Relaxed point defects in Ge2CuGaP4 (I-42m)

Each is one defect in a periodic cell, named by the atoms that it adds and removes. Nearby atoms may have rearranged, and its site needn't be the most stable one. Unless it was free, the lattice is the bulk crystal's, which may come from another functional.

One P vacancy (Cu6Ga6Ge12P23, charge -3), loosely relaxed in r2SCAN:
47
Lattice="2.6772 -8.0316 -5.4003 2.6772 8.0316 -5.4003 8.0316 -2.6772 5.4003" pbc="T T T"
Ge 5.351 -2.639 -8.09
Ge 7.821 0.132 -7.916
Ge 5.48 2.477 -7.917
P 9.328 -1.382 -6.757
P 6.726 -3.967 -6.681
P 4.157 -1.189 -6.665
P 3.939 3.949 -6.748
Ga 5.897 0.534 -5.675
Cu 2.77 -2.575 -5.453
Ga 5.344 -5.344 -5.358
Cu 8.039 -2.649 -5.38
Cu 2.672 2.657 -5.369
Ga 5.278 5.333 -5.436
Cu 8.03 2.677 -5.274
P 6.676 -1.32 -4.155
P 4.036 1.314 -4.159
P 6.702 -6.782 -4.096
P 3.919 -3.999 -4.091
P 9.319 -3.985 -4.09
P 12.08 -1.362 -4.101
P 9.319 1.309 -4.113
P 6.654 3.955 -4.102
P 3.992 6.723 -4.097
Ge 5.34 -2.693 -2.774
Ge 7.996 -5.399 -2.731
Ge 10.744 -2.683 -2.713
Ge 7.999 -0.067 -2.715
Ge 2.687 0.013 -2.723
Ge 5.28 2.647 -2.702
Ge 10.702 2.645 -2.714
Ge 7.992 5.328 -2.708
P 9.441 -6.619 -1.302
P 6.572 -4.149 -1.32
P 4.038 -1.336 -1.324
P 9.396 -1.331 -1.288
P 1.279 1.29 -1.291
P 6.639 1.278 -1.317
P 9.401 4.04 -1.324
Ga 8.044 -8.076 -0.042
Ga 7.994 -2.732 -0.016
Cu 5.335 -0.021 -0.023
Ga 8.014 2.661 -0.002
Cu 10.685 5.328 0.005
P 9.406 -4.068 1.288
P 6.629 -1.327 1.281
P 9.4 1.291 1.313
Ge 8.018 -0.016 2.705

One P vacancy (Cu6Ga6Ge12P23, charge +1), loosely relaxed in r2SCAN:
47
Lattice="2.6772 -8.0316 -5.4003 2.6772 8.0316 -5.4003 8.0316 -2.6772 5.4003" pbc="T T T"
Ge 5.394 -2.679 -8.139
Ge 5.458 2.616 -8.038
P 4.015 -1.347 -6.778
P 6.751 -3.956 -6.705
P 9.325 -1.347 -6.721
P 3.979 3.945 -6.708
Ga 5.368 -5.343 -5.428
Cu 8.065 -2.665 -5.431
Cu 13.371 -2.678 -5.39
Ga 5.192 -0.16 -5.2
P 6.729 -6.75 -4.119
P 3.948 -3.989 -4.128
P 9.339 -3.965 -4.133
P 6.773 -1.421 -4.1
P 12.116 -1.347 -4.092
P 9.321 1.326 -4.093
P 3.93 1.413 -4.098
P 6.682 3.986 -4.093
P 3.997 6.767 -4.097
Ge 5.305 -7.932 -2.655
Ge 8.052 -5.371 -2.747
Ge 5.321 -2.705 -2.729
Ge 10.707 -2.647 -2.744
Ge 2.644 -0.013 -2.692
Ge 8.014 -0.018 -2.666
Ge 5.341 2.673 -2.684
P 6.622 -4.104 -1.356
P 9.44 -6.636 -1.322
P 4.056 -1.302 -1.324
P 9.403 -1.318 -1.3
P 1.286 1.297 -1.3
P 6.644 1.309 -1.298
P 9.427 4.059 -1.312
Cu 10.724 -5.293 -0.051
Ga 8.059 -8.024 -0.027
Ga 2.656 -2.669 -0.036
Ga 8.002 -2.706 -0.018
Cu 5.363 -0.029 -0.027
Cu 10.687 0.004 -0.024
Ga 8.049 2.686 -0.01
Cu 5.471 -5.226 0.146
P 9.399 -4.068 1.286
P 6.646 -1.304 1.291
P 9.42 1.3 1.28
Ge 8.031 -5.373 2.68
Ge 5.352 -2.674 2.687
Ge 8.043 0 2.684

One P vacancy (Cu6Ga6Ge12P23, charge -1), loosely relaxed in r2SCAN:
47
Lattice="2.6772 -8.0316 -5.4003 2.6772 8.0316 -5.4003 8.0316 -2.6772 5.4003" pbc="T T T"
Ge 5.342 -2.719 -8.138
Ge 5.449 2.595 -7.878
Ge 7.801 -0.05 -7.745
P 4.039 -1.327 -6.76
P 6.731 -4.006 -6.702
P 9.386 -1.422 -6.67
P 3.922 4.025 -6.73
Ga 5.687 0.073 -5.732
Cu 2.679 -8.012 -5.402
Cu 8.072 -2.735 -5.409
Cu 2.706 -2.603 -5.445
Cu 2.695 2.654 -5.428
Ga 5.277 5.399 -5.418
Ga 5.325 -5.352 -5.349
P 4.111 1.359 -4.262
P 6.772 -1.397 -4.158
P 3.894 -3.976 -4.108
P 9.327 -4.044 -4.107
P 12.122 -1.319 -4.08
P 9.318 1.347 -4.101
P 6.666 4.024 -4.098
P 6.56 -6.805 -3.958
P 3.96 6.755 -4.044
Ge 5.308 -2.664 -2.783
Ge 10.725 -2.672 -2.768
Ge 2.735 0.013 -2.789
Ge 7.994 -5.408 -2.712
Ge 8.005 -0.034 -2.698
Ge 5.333 2.66 -2.728
Ge 8.033 5.35 -2.697
P 6.615 -4.048 -1.364
P 9.434 -6.631 -1.304
P 4.043 -1.296 -1.334
P 9.418 -1.315 -1.326
P 1.333 1.281 -1.339
P 6.605 1.28 -1.295
P 9.414 4.063 -1.301
Ga 8.066 -8.041 0.002
Ga 8.003 -2.666 -0.025
Ga 8.039 2.643 -0.019
Cu 5.263 0.018 0.051
Cu 5.504 -5.151 0.188
P 9.393 -4.032 1.258
P 6.624 -1.292 1.285
P 9.408 1.243 1.272
Ge 8.018 -5.327 2.688
Ge 8.025 -0.017 2.699

One P vacancy (Cu6Ga6Ge12P23, charge -2, atomic moments summing to 0.6 μB), loosely relaxed in r2SCAN:
47
Lattice="2.6772 -8.0316 -5.4003 2.6772 8.0316 -5.4003 8.0316 -2.6772 5.4003" pbc="T T T"
Ge 5.347 -2.68 -8.119
Ge 5.466 2.539 -7.88
Ge 7.823 0.052 -7.813
P 6.727 -3.99 -6.699
P 9.362 -1.41 -6.712
P 4.069 -1.289 -6.713
P 3.932 3.99 -6.73
Ga 5.712 0.248 -5.718
Ga 5.338 -5.349 -5.354
Cu 8.05 -2.697 -5.4
Cu 13.377 -2.683 -5.392
Cu 2.721 -2.608 -5.438
Ga 5.28 5.372 -5.426
P 6.725 -1.356 -4.168
P 4.056 1.336 -4.207
P 3.911 -3.989 -4.097
P 9.32 -4.012 -4.103
P 12.11 -1.342 -4.079
P 9.331 1.326 -4.107
P 6.662 3.996 -4.098
P 3.986 6.745 -4.062
P 6.645 -6.793 -4.04
Ge 5.324 -2.67 -2.785
Ge 8 -5.407 -2.73
Ge 10.731 -2.681 -2.743
Ge 2.703 0.015 -2.749
Ge 8.002 -0.046 -2.715
Ge 5.307 2.649 -2.723
Ge 8.021 5.338 -2.699
P 6.61 -4.081 -1.359
P 9.432 -6.631 -1.304
P 4.041 -1.311 -1.332
P 9.405 -1.321 -1.314
P 1.299 1.289 -1.31
P 6.626 1.282 -1.314
P 9.412 4.048 -1.309
Ga 8.062 -8.07 -0.019
Ga 8.002 -2.694 -0.018
Cu 5.306 0.003 0.003
Cu 10.708 -0.021 -0.001
Ga 8.024 2.654 -0.01
Cu 5.485 -5.198 0.184
P 9.398 -4.05 1.275
P 6.625 -1.307 1.28
P 9.402 1.269 1.292
Ge 8.027 -5.356 2.692
Ge 8.019 -0.016 2.701

One Cu vacancy (Cu5Ga6Ge12P24, charge -1), loosely relaxed in r2SCAN:
47
Lattice="2.6772 -8.0316 -5.4003 2.6772 8.0316 -5.4003 8.0316 -2.6772 5.4003" pbc="T T T"
Ge 5.371 -2.669 -8.12
Ge 8.008 -0.025 -8.125
Ge 5.329 2.656 -8.119
P 6.732 -3.983 -6.703
P 3.97 -1.387 -6.712
P 9.32 -1.384 -6.705
P 6.739 1.382 -6.709
P 3.98 3.978 -6.705
Ga 5.319 -5.385 -5.433
Cu 2.675 -2.676 -5.398
Cu 8.023 -2.683 -5.396
Ga 5.35 -0.003 -5.405
Ga 10.727 -0.027 -5.375
Cu 2.68 2.685 -5.399
Cu 8.028 2.68 -5.396
Ga 5.333 5.383 -5.369
P 12.145 -1.451 -4.157
P 3.896 6.798 -4.163
P 6.722 -6.733 -4.11
P 3.968 -3.987 -4.111
P 9.329 -3.982 -4.108
P 6.728 -1.382 -4.101
P 3.97 1.377 -4.104
P 9.33 1.379 -4.102
P 6.736 3.984 -4.097
Ge 8.035 -5.368 -2.702
Ge 5.343 -2.685 -2.703
Ge 10.721 -2.666 -2.722
Ge 2.665 0.011 -2.675
Ge 8.033 0.001 -2.696
Ge 5.355 2.677 -2.705
Ge 10.692 2.697 -2.675
Ge 8.055 5.34 -2.668
P 9.418 -6.661 -1.298
P 6.654 -4.061 -1.306
P 4.065 -1.294 -1.295
P 9.424 -1.295 -1.303
P 1.222 1.215 -1.257
P 6.666 1.312 -1.3
P 9.505 4.145 -1.238
Ga 8.038 -2.678 0.006
Cu 5.363 0.014 0
Ga 8.072 2.715 -0.023
P 9.415 -4.06 1.304
P 6.652 -1.295 1.296
P 9.41 1.301 1.298
Ge 8.051 -0.019 2.715

One Ga vacancy (Cu6Ga5Ge12P24, charge -3), relaxed in r2SCAN:
47
Lattice="2.6772 -8.0316 -5.4003 2.6772 8.0316 -5.4003 8.0316 -2.6772 5.4003" pbc="T T T"
Ge 7.976 0.078 -8.056
Ge 5.269 -2.632 -8.041
P 6.733 -3.93 -6.705
P 9.307 -1.358 -6.7
P 3.997 3.953 -6.701
P 4.112 -1.244 -6.605
P 6.603 1.252 -6.611
Cu 2.707 -2.622 -5.455
Ga 5.357 -5.313 -5.401
Cu 13.371 -2.681 -5.379
Ga 10.717 -0.001 -5.379
Cu 7.986 2.633 -5.441
Cu 7.988 -2.61 -5.347
Cu 2.734 2.642 -5.345
P 6.597 -1.232 -4.199
P 4.102 1.248 -4.195
P 6.732 -6.733 -4.118
P 9.31 -3.955 -4.117
P 3.979 -3.93 -4.112
P 12.085 -1.375 -4.063
P 9.303 1.368 -4.099
P 6.71 3.943 -4.107
P 3.969 6.728 -4.076
Ge 5.435 -2.627 -2.76
Ge 2.772 -5.39 -2.661
Ge 8.03 -5.348 -2.709
Ge 7.989 -0.098 -2.737
Ge 2.732 0.072 -2.741
Ge 5.257 2.627 -2.736
Ge 7.997 5.346 -2.701
Ge 10.757 -2.757 -2.638
P 9.423 -6.643 -1.299
P 6.637 -4.079 -1.297
P 4.061 -1.301 -1.327
P 9.457 -1.301 -1.296
P 1.292 1.295 -1.288
P 6.66 1.298 -1.34
P 9.405 4.047 -1.297
Ga 2.678 -2.662 0.004
Ga 8.05 -2.685 -0.022
Cu 5.363 0.002 -0.018
Ga 8.005 2.658 0.011
P 9.427 -4.046 1.302
P 6.649 -1.314 1.289
P 9.418 1.278 1.281
Ge 8.043 -5.374 2.692
Ge 8.039 -0.002 2.698

One Ga vacancy (Cu6Ga5Ge12P24, charge -2, atomic moments summing to 0.6 μB), relaxed in r2SCAN:
47
Lattice="2.6772 -8.0316 -5.4003 2.6772 8.0316 -5.4003 8.0316 -2.6772 5.4003" pbc="T T T"
Cu 5.346 0.001 -10.783
Ge 5.276 -2.621 -8.056
Ge 7.977 0.08 -8.065
P 6.717 -3.933 -6.716
P 9.315 -1.345 -6.715
P 4.011 3.954 -6.718
P 4.093 -1.25 -6.624
P 6.613 1.259 -6.624
Cu 2.707 -2.624 -5.46
Ga 5.359 -5.315 -5.396
Cu 7.965 -2.594 -5.378
Cu 2.75 2.618 -5.376
Cu 7.986 2.633 -5.444
Ga 5.345 5.354 -5.38
P 6.577 -1.216 -4.164
P 4.113 1.228 -4.156
P 6.733 -6.733 -4.121
P 3.973 -3.931 -4.12
P 9.294 -3.94 -4.119
P 12.086 -1.371 -4.078
P 9.307 1.372 -4.102
P 6.719 3.941 -4.103
P 3.972 6.733 -4.082
Ge 2.772 -5.398 -2.674
Ge 8.019 -5.347 -2.709
Ge 10.757 -2.745 -2.658
Ge 5.396 -2.644 -2.733
Ge 8.004 -0.06 -2.715
Ge 2.716 0.034 -2.709
Ge 5.296 2.641 -2.713
Ge 8.003 5.343 -2.699
P 9.426 -6.637 -1.306
P 6.634 -4.072 -1.295
P 4.054 -1.313 -1.3
P 9.443 -1.319 -1.306
P 1.298 1.298 -1.287
P 6.66 1.297 -1.316
P 9.417 4.053 -1.298
Ga 8.044 -8.027 0.013
Ga 8.042 -2.687 -0.008
Cu 5.359 -0.002 -0.012
Ga 8.019 2.67 0.003
P 9.431 -4.054 1.299
P 6.645 -1.31 1.293
P 9.439 1.264 1.281
Ge 8.041 -5.373 2.691
Ge 8.039 -0.005 2.697

One Ge vacancy (Cu6Ga6Ge11P24, charge -4), loosely relaxed in r2SCAN:
47
Lattice="2.6772 -8.0316 -5.4003 2.6772 8.0316 -5.4003 8.0316 -2.6772 5.4003" pbc="T T T"
Ge 5.354 -2.663 -8.098
Ge 7.974 0.028 -8.009
P 6.645 1.446 -6.85
P 4.048 3.915 -6.842
P 6.736 -3.992 -6.713
P 3.965 -1.381 -6.701
P 9.344 -1.384 -6.704
Ga 5.462 0.03 -5.484
Ga 5.249 5.325 -5.479
Cu 2.711 -2.687 -5.358
Cu 8.038 -2.693 -5.399
Cu 13.357 -2.64 -5.36
Cu 7.997 2.622 -5.436
Cu 2.703 2.714 -5.439
Ga 5.307 -5.267 -5.306
Ga 10.755 -0.099 -5.3
P 3.997 1.37 -4.152
P 6.72 3.985 -4.16
P 6.702 -6.749 -4.084
P 9.319 -4.01 -4.077
P 6.733 -1.383 -4.093
P 9.34 1.392 -4.108
P 3.984 6.739 -4.1
P 3.877 -4.067 -3.969
P 12.188 -1.28 -3.951
Ge 5.296 -2.731 -2.787
Ge 10.78 -2.641 -2.784
Ge 8.013 -5.391 -2.673
Ge 2.697 0.01 -2.704
Ge 8.056 -0.003 -2.721
Ge 5.358 2.681 -2.745
Ge 8.007 5.348 -2.708
Ge 10.737 2.632 -2.615
P 6.633 -4.065 -1.304
P 4.069 -1.308 -1.312
P 9.435 -1.308 -1.318
P 1.312 1.312 -1.279
P 6.66 1.307 -1.323
P 9.415 4.09 -1.309
P 9.406 -6.666 -1.246
Ga 8.042 -2.682 -0.018
Cu 5.352 0.017 -0.002
Ga 8.041 2.694 -0.001
P 9.4 -4.051 1.314
P 6.655 -1.296 1.292
P 9.417 1.285 1.293
Ge 8.028 0.008 2.731

One Ge vacancy (Cu6Ga6Ge11P24, charge -3, atomic moments summing to 0.6 μB), relaxed in r2SCAN:
47
Lattice="2.6772 -8.0316 -5.4003 2.6772 8.0316 -5.4003 8.0316 -2.6772 5.4003" pbc="T T T"
Ge 5.354 -2.662 -8.105
Ge 7.983 0.031 -8.027
P 6.712 1.422 -6.763
P 3.985 3.929 -6.764
P 6.732 -3.99 -6.715
P 3.961 -1.376 -6.716
P 9.329 -1.388 -6.715
Ga 5.441 0.009 -5.471
Ga 5.266 5.337 -5.47
Cu 2.717 -2.69 -5.371
Cu 8.033 -2.693 -5.402
Cu 13.358 -2.629 -5.371
Cu 8.033 2.65 -5.413
Ga 5.303 -5.262 -5.311
Ga 10.752 -0.11 -5.331
P 6.733 3.996 -4.155
P 6.7 -6.752 -4.097
P 9.307 -4.009 -4.082
P 6.739 -1.386 -4.092
P 3.997 1.364 -4.14
P 9.349 1.377 -4.116
P 3.972 6.761 -4.106
P 3.884 -4.052 -3.969
P 12.178 -1.272 -3.95
Ge 5.306 -2.732 -2.789
Ge 10.769 -2.644 -2.796
Ge 8.014 -5.404 -2.681
Ge 2.694 0.005 -2.698
Ge 8.048 0.003 -2.723
Ge 10.742 2.636 -2.652
Ge 5.362 2.689 -2.739
Ge 8.012 5.354 -2.705
P 6.649 -4.062 -1.316
P 4.068 -1.317 -1.314
P 9.428 -1.313 -1.326
P 1.313 1.323 -1.287
P 6.66 1.309 -1.318
P 9.427 4.093 -1.309
P 9.406 -6.672 -1.245
Ga 8.045 -2.688 -0.018
Cu 5.349 0.01 -0.009
Cu 10.708 0.009 -0.016
Ga 8.04 2.703 -0.007
P 9.414 -4.059 1.308
P 6.653 -1.303 1.283
P 9.406 1.285 1.292
Ge 8.015 0.004 2.725

One interstitial P atom (Cu6Ga6Ge12P25, charge +1), loosely relaxed in r2SCAN:
49
Lattice="2.6772 -8.0316 -5.4003 2.6772 8.0316 -5.4003 8.0316 -2.6772 5.4003" pbc="T T T"
Ge 5.377 -2.68 -8.12
P 3.981 -1.361 -6.764
P 6.758 -3.975 -6.724
P 9.424 -1.472 -6.749
P 3.862 4.068 -6.744
P 7.419 0.606 -6.255
P 5.969 2.126 -6.253
Cu 2.684 -8.015 -5.395
Ga 5.352 -5.345 -5.43
Cu 8.049 -2.686 -5.428
Cu 8.022 2.644 -5.384
Ga 5.221 -0.16 -5.223
P 6.787 -6.701 -4.172
P 3.998 -3.909 -4.173
P 9.343 -3.965 -4.133
P 6.725 -1.48 -4.061
P 12.091 -1.357 -4.134
P 3.9 1.354 -4.078
P 9.357 1.37 -4.092
P 6.736 3.992 -4.095
P 3.981 6.737 -4.134
Ge 5.558 -8.176 -2.857
Ge 2.526 -5.13 -2.86
Ge 8.064 -5.354 -2.724
Ge 5.35 -2.728 -2.654
Ge 10.711 -2.652 -2.736
Ge 2.642 -0.011 -2.657
Ge 8.02 -0.025 -2.711
Ge 5.348 2.644 -2.716
P 9.441 -6.641 -1.324
P 6.664 -4.112 -1.298
P 4.062 -1.311 -1.292
P 9.416 -1.298 -1.326
P 1.278 1.307 -1.295
P 6.663 1.287 -1.329
P 9.432 4.077 -1.287
Ga 8.049 -8.032 -0.05
Cu 10.707 -5.298 -0.047
Ga 2.66 -2.677 -0.029
Ga 8.037 -2.679 -0.019
Cu 5.377 -0.011 -0.036
Cu 10.692 0 -0.02
Ga 8.039 2.674 -0.018
P 9.411 -4.037 1.285
P 6.671 -1.292 1.267
P 9.424 1.303 1.277
Ge 7.995 -5.263 2.687
Ge 5.45 -2.706 2.689
Ge 8.048 0.002 2.676

One interstitial P atom (Cu6Ga6Ge12P25, charge +3), loosely relaxed in r2SCAN:
49
Lattice="2.6772 -8.0316 -5.4003 2.6772 8.0316 -5.4003 8.0316 -2.6772 5.4003" pbc="T T T"
Cu 5.347 -0.022 -10.776
Ge 5.615 -2.699 -8.061
Ge 8.021 -0.009 -8.096
P 4.058 -1.304 -6.798
P 9.366 -1.378 -6.72
P 6.728 1.393 -6.72
P 3.961 4.006 -6.694
P 6.841 -4.047 -6.616
Ga 5.317 -5.376 -5.428
Cu 8.081 -2.656 -5.384
Cu 2.691 2.718 -5.374
Cu 8.005 2.679 -5.405
Ga 10.638 -0.032 -5.294
Ga 5.443 0.097 -5.271
P 6.677 -6.787 -4.162
P 3.963 -3.974 -4.146
P 6.776 -1.399 -4.088
P 12.15 -1.325 -4.127
P 3.931 1.406 -4.079
P 9.301 1.412 -4.104
P 6.713 3.955 -4.106
P 4.017 6.743 -4.133
P 9.4 -3.993 -3.973
Ge 7.802 -5.358 -2.743
Ge 2.671 -5.305 -2.683
Ge 5.325 -2.665 -2.73
Ge 10.719 -2.423 -2.676
Ge 2.685 -0.056 -2.714
Ge 8.026 0.032 -2.688
Ge 5.377 2.654 -2.693
Ge 8.022 5.311 -2.722
P 10.742 -5.33 -2.522
P 9.346 -6.723 -1.445
P 6.563 -4.039 -1.308
P 4.074 -1.299 -1.324
P 1.313 1.202 -1.299
P 6.63 1.273 -1.3
P 9.449 4.077 -1.331
P 9.366 -1.202 -1.243
Cu 10.711 -5.352 -0.071
Ga 8.02 -2.71 -0.053
Ga 8.047 2.682 -0.132
Ga 2.71 -2.678 -0.016
Cu 5.346 -0.012 -0.007
P 9.398 -4.066 1.247
P 6.595 -1.378 1.225
P 9.379 1.338 1.44
Ge 8.042 -5.354 2.676
Ge 8.009 -0.247 2.664

One interstitial P atom (Cu6Ga6Ge12P25, charge -1), loosely relaxed in r2SCAN:
49
Lattice="2.6772 -8.0316 -5.4003 2.6772 8.0316 -5.4003 8.0316 -2.6772 5.4003" pbc="T T T"
Ge 5.365 -2.699 -8.135
Ge 8.098 -0.117 -8.146
P 3.963 -1.378 -6.783
P 6.745 -4.004 -6.737
P 9.347 -1.434 -6.703
P 3.872 4.061 -6.724
P 6.202 2.647 -6.394
P 7.24 0.784 -6.242
Ga 5.323 -5.354 -5.427
Cu 8.024 -2.728 -5.403
Ga 10.672 -0.002 -5.428
Ga 5.365 -0.202 -5.334
P 3.908 -3.916 -4.244
P 12.04 -1.403 -4.195
P 4.03 1.354 -4.188
P 6.71 -6.732 -4.124
P 9.337 -4.02 -4.137
P 6.793 4.005 -4.051
P 3.991 6.706 -4.141
P 6.691 -1.565 -4.001
P 9.402 1.345 -4.001
Ge 2.451 -5.177 -2.915
Ge 10.702 -2.678 -2.758
Ge 8.05 -5.386 -2.725
Ge 8.009 -0.077 -2.706
Ge 2.717 -0.005 -2.735
Ge 5.39 2.653 -2.743
Ge 5.277 -2.835 -2.644
Ge 8.066 5.353 -2.641
P 9.41 -6.676 -1.323
P 6.725 -4.098 -1.287
P 4.069 -1.328 -1.304
P 9.439 -1.31 -1.318
P 1.31 1.272 -1.335
P 6.65 1.267 -1.324
P 9.417 4.086 -1.285
Cu 10.643 -5.276 -0.104
Ga 2.699 -2.724 -0.03
Ga 8.058 -2.657 -0.008
Cu 0.028 -0.004 -0.001
Cu 5.343 -0.002 -0.008
Cu 10.706 -0.01 -0.029
Ga 8.047 2.648 -0.035
Cu 5.588 -5.269 0.191
P 9.409 -4.036 1.29
P 6.647 -1.3 1.291
P 9.421 1.269 1.27
Ge 8.022 -5.277 2.732
Ge 8.041 -0.018 2.676

One interstitial P atom (Cu6Ga6Ge12P25, charge -3), loosely relaxed in r2SCAN:
49
Lattice="2.6772 -8.0316 -5.4003 2.6772 8.0316 -5.4003 8.0316 -2.6772 5.4003" pbc="T T T"
Ge 5.335 2.649 -8.093
Ge 5.458 -2.733 -8.02
Ge 8.027 -0.022 -8.043
P 4.026 -1.46 -6.7
P 9.336 -1.395 -6.681
P 6.726 1.379 -6.666
P 3.969 4.003 -6.715
P 6.786 -4.009 -6.633
Ga 5.345 -5.411 -5.415
Ga 5.382 -0.068 -5.372
Cu 7.977 2.724 -5.368
Cu 8.074 -2.694 -5.333
Ga 10.604 0.027 -5.319
Cu 2.652 7.888 -5.308
P 3.882 1.252 -4.191
P 6.712 -6.745 -4.056
P 9.339 -4.058 -4.084
P 3.96 -4.01 -4.111
P 6.761 -1.407 -4.061
P 12.098 -1.397 -4.136
P 6.73 4.082 -4.058
P 9.212 1.384 -4.039
P 3.995 6.696 -4.035
P 1.692 3.438 -3.406
Ge 5.142 2.811 -2.967
Ge 10.838 -2.853 -2.779
Ge 5.354 -2.708 -2.703
Ge 2.639 -0.063 -2.699
Ge 10.61 2.68 -2.684
Ge 8.033 -5.389 -2.64
Ge 7.954 0.023 -2.552
P 6.287 1.428 -1.617
P 9.591 -1.437 -1.51
P 6.648 -4.051 -1.276
P 4.045 -1.323 -1.335
P 9.347 4.101 -1.329
P 9.351 -6.67 -1.226
P 1.325 1.096 -1.192
Ga 7.651 2.84 -0.416
Ga 8.124 -2.607 -0.115
Cu 10.734 -0.084 -0.102
Cu 5.238 0.112 -0.119
Cu 10.684 -5.356 0.025
Ga 2.694 -2.673 0.009
P 8.697 0.887 0.142
P 7.197 -0.609 0.683
P 9.331 -4.065 1.299
Ge 5.588 -2.364 2.579
Ge 7.49 -0.597 3.02

One interstitial P atom (Cu6Ga6Ge12P25, charge +2, atomic moments summing to 0.5 μB), loosely relaxed in r2SCAN:
49
Lattice="2.6772 -8.0316 -5.4003 2.6772 8.0316 -5.4003 8.0316 -2.6772 5.4003" pbc="T T T"
Cu 5.328 -0.041 -10.739
Ge 8.022 -0.019 -8.086
Ge 5.619 -2.711 -7.995
P 4.034 -1.333 -6.806
P 9.347 -1.396 -6.702
P 6.737 1.397 -6.716
P 3.97 4.013 -6.709
P 6.859 -4.092 -6.6
Ga 5.322 -5.4 -5.405
Cu 8.078 -2.681 -5.368
Ga 10.677 -0.003 -5.371
Cu 2.694 2.737 -5.375
Cu 8.009 2.682 -5.4
Ga 5.402 0.058 -5.342
P 3.962 -3.966 -4.153
P 6.693 -6.781 -4.123
P 6.76 -1.397 -4.104
P 12.118 -1.32 -4.119
P 3.935 1.396 -4.095
P 9.314 1.401 -4.125
P 6.712 3.952 -4.105
P 4.009 6.719 -4.107
P 9.405 -3.995 -3.966
Ge 7.825 -5.358 -2.682
Ge 2.679 -5.313 -2.697
P 10.777 -5.298 -2.723
Ge 5.324 -2.664 -2.731
Ge 2.679 -0.048 -2.711
Ge 8.022 0.036 -2.711
Ge 5.37 2.645 -2.701
Ge 8.007 5.319 -2.718
Ge 10.713 -2.409 -2.62
P 9.387 -6.682 -1.423
P 6.559 -4.014 -1.296
P 4.072 -1.297 -1.325
P 1.313 1.174 -1.27
P 6.616 1.257 -1.321
P 9.449 4.079 -1.341
P 9.339 -1.161 -1.238
Ga 8.043 2.67 -0.176
Cu 10.714 -5.345 -0.088
Ga 2.705 -2.675 -0.014
Ga 8.012 -2.681 -0.035
Cu 5.343 -0.011 0.005
P 9.411 -4.055 1.237
P 6.602 -1.359 1.261
P 9.384 1.335 1.45
Ge 8.045 -5.35 2.654
Ge 8.011 -0.235 2.724

One interstitial P atom (Cu6Ga6Ge12P25, charge -2, atomic moments summing to 0.5 μB), loosely relaxed in r2SCAN:
49
Lattice="2.6772 -8.0316 -5.4003 2.6772 8.0316 -5.4003 8.0316 -2.6772 5.4003" pbc="T T T"
Ge 5.335 2.65 -8.089
Ge 5.446 -2.726 -8.016
Ge 8.022 -0.022 -8.039
P 4.01 -1.463 -6.694
P 6.725 1.38 -6.663
P 3.975 4.009 -6.711
P 6.775 -4.01 -6.637
P 9.307 -1.399 -6.648
Ga 5.324 -5.417 -5.425
Ga 5.381 -0.071 -5.381
Cu 7.986 2.722 -5.368
Cu 8.051 -2.711 -5.327
Ga 10.602 0.012 -5.302
Cu 2.638 7.892 -5.305
P 3.912 1.289 -4.203
P 6.702 -6.756 -4.067
P 9.326 -4.059 -4.08
P 3.954 -4.016 -4.113
P 6.753 -1.41 -4.067
P 12.091 -1.403 -4.121
P 6.77 4.114 -4.077
P 9.227 1.392 -4.042
P 3.983 6.698 -4.033
P 1.715 3.439 -3.423
Ge 5.189 2.826 -2.938
Ge 10.821 -2.854 -2.773
Ge 8.019 -5.404 -2.654
Ge 5.351 -2.713 -2.71
Ge 2.648 -0.048 -2.717
Ge 10.623 2.69 -2.679
Ge 7.965 0.02 -2.585
P 6.314 1.412 -1.608
P 9.581 -1.424 -1.503
P 6.651 -4.056 -1.281
P 4.043 -1.317 -1.347
P 9.341 4.082 -1.305
P 9.34 -6.704 -1.232
P 1.298 1.083 -1.204
Ga 7.646 2.834 -0.392
Ga 8.128 -2.617 -0.118
Cu 10.737 -0.075 -0.106
Cu 5.241 0.104 -0.119
Cu 10.673 -5.381 0.014
Ga 2.691 -2.65 0.008
P 8.704 0.885 0.131
P 7.2 -0.606 0.678
P 9.342 -4.065 1.286
Ge 5.558 -2.376 2.669
Ge 7.555 -0.54 2.967

One interstitial Ga atom (Cu6Ga7Ge12P24, charge +3), relaxed in r2SCAN:
49
Lattice="2.6772 -8.0316 -5.4003 2.6772 8.0316 -5.4003 8.0316 -2.6772 5.4003" pbc="T T T"
Cu 5.357 -0.001 -10.797
Ge 5.567 -2.637 -8.056
Ge 8.023 -0.013 -8.102
P 9.357 -1.38 -6.724
P 4.107 -1.258 -6.692
P 6.746 1.393 -6.727
P 3.978 3.993 -6.708
P 6.8 -3.995 -6.625
Ga 5.327 -5.371 -5.42
Cu 8.068 -2.631 -5.385
Cu 2.696 2.71 -5.393
Cu 8.003 2.672 -5.395
Ga 10.615 -0.048 -5.285
Ga 5.457 0.117 -5.262
P 6.683 -6.789 -4.162
P 3.963 -3.975 -4.157
P 6.773 -1.375 -4.061
P 12.141 -1.342 -4.134
P 3.955 1.418 -4.063
P 9.288 1.398 -4.085
P 6.717 3.956 -4.1
P 4.01 6.754 -4.149
P 9.371 -3.971 -4.018
Ge 7.832 -5.398 -2.712
Ge 2.683 -5.323 -2.7
Ge 5.328 -2.671 -2.734
Ge 10.763 -2.472 -2.656
Ge 2.685 -0.049 -2.73
Ge 8.028 0.024 -2.657
Ge 5.363 2.682 -2.674
Ge 8.022 5.318 -2.718
Ga 10.723 -5.337 -2.618
P 9.302 -6.771 -1.354
P 6.574 -4.059 -1.306
P 4.064 -1.309 -1.331
P 1.318 1.228 -1.313
P 6.618 1.278 -1.278
P 9.467 4.081 -1.336
P 9.382 -1.245 -1.233
Cu 10.711 -5.366 -0.13
Ga 8.054 2.691 -0.143
Ga 2.705 -2.682 -0.014
Ga 8.013 -2.723 -0.034
Cu 5.331 -0.025 -0.013
P 9.413 -4.083 1.229
P 6.595 -1.369 1.222
P 9.396 1.323 1.389
Ge 8.053 -5.367 2.667
Ge 7.982 -0.218 2.675
